Relaxed structures: P42/mnm IrO2(101) on Fm-3m Rh(111)

1 cell of IrO2(101) on 4 of Rh(111), with [010] along [1-21]; the film is strained by +4.0% and −2.0% in the plane and −0.8% along its normal. The learned potential PET-MAD placed the film on the substrate, for up to three pairs of terminations. DFT then relaxed up to 6 Å on each side of the interface, with the rest of the substrate held and the rest of the film rigid, and the same atoms of each slab alone.

The strained slab of P42/mnm IrO2(101) alone (10 Ir and 20 O atoms), relaxed in r2SCAN+rVV10:
30
Lattice="0 4.6473 0 -5.3662 0 0 0 0 25.6" pbc="T T F"
O -4.233 2.014 7.006
O -1.55 2.559 7.006
Ir -2.701 1.228 7.74
Ir -0.018 3.344 7.739
O -1.046 0.241 8.451
O -3.729 4.331 8.451
O -2.393 1.967 9.53
O -5.077 2.605 9.53
Ir -0.764 1.103 10.242
Ir -3.447 3.469 10.242
O -4.504 0.264 11.023
O -1.821 4.308 11.023
O -0.527 1.991 12.031
O -3.211 2.581 12.031
Ir -4.275 1.123 12.797
Ir -1.592 3.448 12.797
O -2.677 0.229 13.585
O -0.001 4.337 13.583
O -4.059 1.981 14.585
O -1.375 2.589 14.586
Ir -2.424 1.141 15.366
Ir -5.107 3.428 15.366
O -0.772 0.291 16.086
O -3.456 4.278 16.085
O -2.157 1.993 17.157
O -4.837 2.573 17.158
Ir -0.479 1.009 17.878
Ir -3.164 3.562 17.879
O -4.294 0.259 18.643
O -1.612 4.321 18.643
